Relaxed crystal structures

ScNbC2 (R-3m), relaxed in r2SCAN:
{"group": "R-3m", "cell": {"a": 3.202, "c": 15.907}, "sites": [["Sc", "3a", 0, 0, 0], ["Nb", "3b", 0, 0, 0.5], ["C", "6c", 0, 0, 0.2452]]}

CaNbN2 (R-3m), relaxed in r2SCAN:
{"group": "R-3m", "cell": {"a": 3.173, "c": 16.65}, "sites": [["Ca", "3a", 0, 0, 0], ["Nb", "3b", 0, 0, 0.5], ["N", "6c", 0, 0, 0.2382]]}

Nb2BN (Cmcm), relaxed in r2SCAN:
{"group": "Cmcm", "cell": {"a": 3.166, "b": 17.91, "c": 3.116}, "sites": [["Nb", "4c", 0, 0.073, 0.25], ["Nb", "4c", 0, 0.3187, 0.25], ["B", "4c", 0, 0.4728, 0.25], ["N", "4c", 0, 0.1944, 0.25]]}

ScNbN2 (P63/mmc), relaxed in r2SCAN:
{"group": "P6_3/mmc", "cell": {"a": 3.069, "c": 10.592}, "sites": [["Sc", "2a", 0, 0, 0], ["Nb", "2d", "1/3", "2/3", 0.75], ["N", "4f", "1/3", "2/3", 0.1234]]}

CaScNb2N4 (P-3m1), relaxed in r2SCAN:
{"group": "P-3m1", "cell": {"a": 3.1, "c": 10.954}, "sites": [["Sc", "1a", 0, 0, 0], ["Ca", "1b", 0, 0, 0.5], ["Nb", "2d", "1/3", "2/3", 0.7584], ["N", "2d", "1/3", "2/3", 0.1186], ["N", "2d", "1/3", "2/3", 0.3544]]}

YNbN2 (P63/mmc), relaxed in r2SCAN:
{"group": "P6_3/mmc", "cell": {"a": 3.188, "c": 11.062}, "sites": [["Y", "2a", 0, 0, 0], ["Nb", "2d", "1/3", "2/3", 0.75], ["N", "4f", "1/3", "2/3", 0.132]]}

NbMoCN (P3m1), relaxed in r2SCAN:
{"group": "P3m1", "cell": {"a": 2.933, "c": 5.72}, "sites": [["Nb", "1a", 0, 0, 0], ["Mo", "1a", 0, 0, 0.4983], ["C", "1b", "1/3", "2/3", 0.2634], ["N", "1b", "1/3", "2/3", 0.7395]]}

NbBeB (I41md), relaxed in r2SCAN:
{"group": "I4_1md", "cell": {"a": 3.268, "c": 11.294}, "sites": [["Nb", "4a", 0, 0, 0], ["B", "4a", 0, 0, 0.4172], ["Be", "4a", 0, 0, 0.5837]]}

NbBeB (Pmma), relaxed in r2SCAN:
{"group": "Pmma", "cell": {"a": 3.241, "b": 3.267, "c": 5.735}, "sites": [["Nb", "2e", 0.25, 0, 0.7621], ["B", "2f", 0.25, 0.5, 0.0762], ["Be", "2f", 0.25, 0.5, 0.4066]]}
